Relaxed structures: Fm-3m NaI(110) on I-42d AgGaTe2(101)

3 cells of NaI(110) on 2 of AgGaTe2(101), with [001] along [010]; the film is strained by +0.6% and −1.0% in the plane and +0.1% along its normal. The learned potential PET-MAD placed the film on the substrate, for up to three pairs of terminations. DFT then relaxed up to 6 Å on each side of the interface, with the rest of the substrate held and the rest of the film rigid, and the same atoms of each slab alone.

The interface (16 Ag, 16 Ga, 24 I, 24 Na and 32 Te atoms), relaxed in r2SCAN+rVV10:
112
Lattice="6.3196 0 0 0 13.6224 0 0 0 53.76" pbc="T T F"
Te 1.66 1.263 7.3
Te 4.82 8.074 7.3
Te 1.593 5.488 8.241
Te 4.753 12.3 8.241
Ga 2.767 3.211 8.51
Ga 5.927 10.022 8.51
Ga 6.292 0.601 9.168
Ga 3.132 7.412 9.168
Te 4.864 2.736 9.932
Te 1.704 9.548 9.932
Ag 0.142 4.957 10.548
Ag 3.301 11.768 10.548
Te 1.432 0.058 11.308
Te 4.592 6.869 11.308
Ag 3.129 2.126 12.012
Ag 6.289 8.937 12.012
Te 1.58 4.276 12.826
Te 4.74 11.087 12.826
Ga 3.16 6.293 13.427
Ga 0 13.104 13.427
Te 4.852 1.551 14.127
Te 1.692 8.362 14.127
Ga 0 3.62 14.826
Ga 3.16 10.432 14.826
Te 4.74 5.638 15.427
Te 1.58 12.449 15.427
Ag 3.16 0.948 16.226
Ag 0 7.759 16.226
Te 1.468 3.017 16.926
Te 4.628 9.828 16.926
Ag 3.16 5.086 17.626
Ag 0 11.897 17.626
Te 4.74 0.396 18.425
Te 1.58 7.207 18.425
Ga 0 2.414 19.025
Ga 3.16 9.225 19.025
Te 4.852 4.483 19.725
Te 1.692 11.294 19.725
Ga 0 6.552 20.425
Ga 3.16 13.363 20.425
Te 1.58 1.758 21.026
Te 4.74 8.569 21.026
Ag 3.16 3.88 21.825
Ag 0 10.691 21.825
Te 1.468 5.949 22.524
Te 4.628 12.76 22.524
Ag 0 1.207 23.224
Ag 3.16 8.018 23.224
Te 4.733 3.322 24.02
Te 1.66 10.189 24.01
Ga 6.289 5.361 24.595
Ga 3.22 12.18 24.692
Te 5.007 7.549 25.221
Te 1.592 0.555 25.387
Ga 3.084 2.642 25.941
Ga 0.202 9.585 26.089
Te 1.625 4.751 26.53
Te 4.914 11.637 26.676
Ag 2.999 7.178 26.909
Ag 6.09 0.59 27.521
Ag 6.135 3.62 28.136
Ag 3.588 9.837 28.186
Te 3.924 2.145 28.309
Te 1.206 8.62 28.282
Na 2.748 4.965 30.509
I 0.019 0.288 30.627
I 5.9 5.195 30.643
Na 3.122 0.38 30.787
I 5.019 9.8 30.828
Na 1.883 9.804 31.066
Na 5.949 2.804 32.742
I 2.78 2.81 32.844
I 2.425 7.303 32.898
Na 5.566 7.389 32.883
Na 5.689 11.956 33.025
I 2.54 11.971 33.169
Na 2.592 0.643 35.247
I 5.755 0.623 35.195
Na 2.586 5.081 35.158
I 5.745 5.086 35.167
Na 2.591 9.586 35.217
I 5.743 9.626 35.206
I 2.589 2.84 37.466
Na 5.749 2.84 37.466
I 2.589 7.38 37.466
Na 5.749 7.38 37.466
I 2.589 11.921 37.466
Na 5.749 11.921 37.466
Na 2.589 0.569 39.723
I 5.749 0.569 39.723
Na 2.589 5.11 39.723
I 5.749 5.11 39.723
Na 2.589 9.651 39.723
I 5.749 9.651 39.723
I 2.589 2.84 41.981
Na 5.749 2.84 41.981
I 2.589 7.38 41.981
Na 5.749 7.38 41.981
I 2.589 11.921 41.981
Na 5.749 11.921 41.981
I 5.749 0.571 44.194
I 5.749 5.112 44.194
I 5.749 9.653 44.194
Na 2.592 0.57 44.333
Na 2.592 5.111 44.333
Na 2.592 9.652 44.333
Na 5.747 2.843 46.249
Na 5.747 7.384 46.249
Na 5.747 11.925 46.249
I 2.588 2.838 46.525
I 2.588 7.378 46.525
I 2.588 11.919 46.525

The strained slab of Fm-3m NaI(110) alone (24 I and 24 Na atoms), relaxed in r2SCAN+rVV10:
48
Lattice="6.3196 0 0 0 13.6224 0 0 0 30.24" pbc="T T F"
I 5.747 0.565 7.195
I 5.747 5.106 7.195
I 5.747 9.647 7.195
Na 2.584 0.572 7.494
Na 2.584 5.113 7.494
Na 2.584 9.654 7.494
Na 5.747 2.836 9.379
Na 5.747 7.377 9.379
Na 5.747 11.918 9.379
I 2.586 2.841 9.55
I 2.586 7.382 9.55
I 2.586 11.923 9.55
I 5.747 0.568 11.727
I 5.747 5.108 11.727
I 5.747 9.649 11.727
Na 2.587 0.569 11.784
Na 2.587 5.11 11.784
Na 2.587 9.65 11.784
I 2.589 2.838 13.986
Na 5.749 2.838 13.986
I 2.589 7.378 13.986
Na 5.749 7.378 13.986
I 2.589 11.919 13.986
Na 5.749 11.919 13.986
Na 2.589 0.567 16.243
I 5.749 0.567 16.243
Na 2.589 5.108 16.243
I 5.749 5.108 16.243
Na 2.589 9.649 16.243
I 5.749 9.649 16.243
I 2.589 2.838 18.501
Na 5.749 2.838 18.501
I 2.589 7.378 18.501
Na 5.749 7.378 18.501
I 2.589 11.919 18.501
Na 5.749 11.919 18.501
I 5.749 0.569 20.714
I 5.749 5.11 20.714
I 5.749 9.651 20.714
Na 2.592 0.568 20.853
Na 2.592 5.109 20.853
Na 2.592 9.65 20.853
Na 5.747 2.841 22.769
Na 5.747 7.382 22.769
Na 5.747 11.922 22.769
I 2.589 2.836 23.045
I 2.589 7.376 23.045
I 2.589 11.917 23.045

The interface (16 Ag, 16 Ga, 24 I, 24 Na and 32 Te atoms), relaxed in r2SCAN+rVV10:
112
Lattice="6.3196 0 0 0 13.6224 0 0 0 53.76" pbc="T T F"
Te 4.111 4.024 7.181
Te 0.951 10.836 7.181
Ag 6.155 2.561 7.905
Ag 2.995 9.372 7.905
Ag 5.965 5.405 8.61
Ag 2.805 12.217 8.61
Te 1.735 1.196 9.092
Te 4.894 8.007 9.092
Ga 3.245 3.361 9.541
Ga 0.085 10.172 9.541
Te 1.73 5.393 10.356
Te 4.889 12.204 10.356
Ga 0.014 0.698 11.034
Ga 3.174 7.51 11.034
Te 4.747 2.707 11.622
Te 1.588 9.518 11.622
Ag 0 4.827 12.439
Ag 3.16 11.638 12.439
Te 1.468 0.085 13.139
Te 4.628 6.896 13.139
Ag 3.16 2.155 13.839
Ag 0 8.966 13.839
Te 1.58 4.276 14.637
Te 4.74 11.087 14.637
Ga 3.16 6.293 15.238
Ga 0 13.104 15.238
Te 4.852 1.551 15.938
Te 1.692 8.362 15.938
Ga 0 3.62 16.638
Ga 3.16 10.432 16.638
Te 4.74 5.638 17.238
Te 1.58 12.449 17.238
Ag 3.16 0.948 18.037
Ag 0 7.759 18.037
Te 1.468 3.017 18.737
Te 4.628 9.828 18.737
Ag 3.16 5.086 19.437
Ag 0 11.897 19.437
Te 4.74 0.396 20.236
Te 1.58 7.207 20.236
Ga 0 2.414 20.837
Ga 3.16 9.225 20.837
Te 4.852 4.483 21.536
Te 1.692 11.294 21.536
Ga 0 6.552 22.236
Ga 3.16 13.363 22.236
Te 1.58 1.758 22.837
Te 4.74 8.569 22.837
Ag 6.306 10.708 23.645
Ag 3.117 3.919 23.659
Te 4.585 12.759 24.343
Te 1.445 6.009 24.366
Ag 0.137 1.028 25.1
Ag 3.308 7.952 25.117
Te 4.954 3.315 25.649
Te 1.604 10.07 25.786
Ga 3.094 12.145 26.425
Ga 6.287 5.483 26.492
Ga 2.874 2.782 26.986
Te 1.674 0.536 27.357
Te 4.726 7.376 27.387
Ga 6.122 9.584 27.611
Te 1.63 4.558 28.301
Te 4.805 11.697 28.304
I 0.887 9.378 30.101
Na 2.484 1.274 30.707
I 5.665 1.277 30.769
Na 3.715 10.221 30.816
Na 2.55 5.938 30.971
I 5.662 5.768 31.062
I 2.786 12.503 32.885
Na 5.769 3.446 33.002
Na 5.959 12.831 33.017
I 2.606 3.468 33.057
Na 6.115 7.903 33.157
I 2.945 8.122 33.198
I 5.97 10.381 35.187
Na 2.752 1.22 35.266
Na 2.802 5.731 35.315
Na 2.801 10.375 35.34
I 5.908 1.235 35.364
I 5.958 5.748 35.41
I 2.785 3.507 37.587
Na 5.944 3.507 37.587
I 2.785 8.048 37.587
Na 5.944 8.048 37.587
I 2.785 12.589 37.587
Na 5.944 12.589 37.587
Na 2.785 1.237 39.844
I 5.944 1.237 39.844
Na 2.785 5.777 39.844
I 5.944 5.777 39.844
Na 2.785 10.318 39.844
I 5.944 10.318 39.844
I 2.785 3.507 42.102
Na 5.944 3.507 42.102
I 2.785 8.048 42.102
Na 5.944 8.048 42.102
I 2.785 12.589 42.102
Na 5.944 12.589 42.102
I 5.944 1.239 44.315
I 5.944 5.779 44.315
I 5.944 10.32 44.315
Na 2.787 1.238 44.454
Na 2.787 5.778 44.454
Na 2.787 10.319 44.454
Na 5.943 3.51 46.37
Na 5.943 8.051 46.37
Na 5.943 12.592 46.37
I 2.784 3.505 46.646
I 2.784 8.046 46.646
I 2.784 12.587 46.646
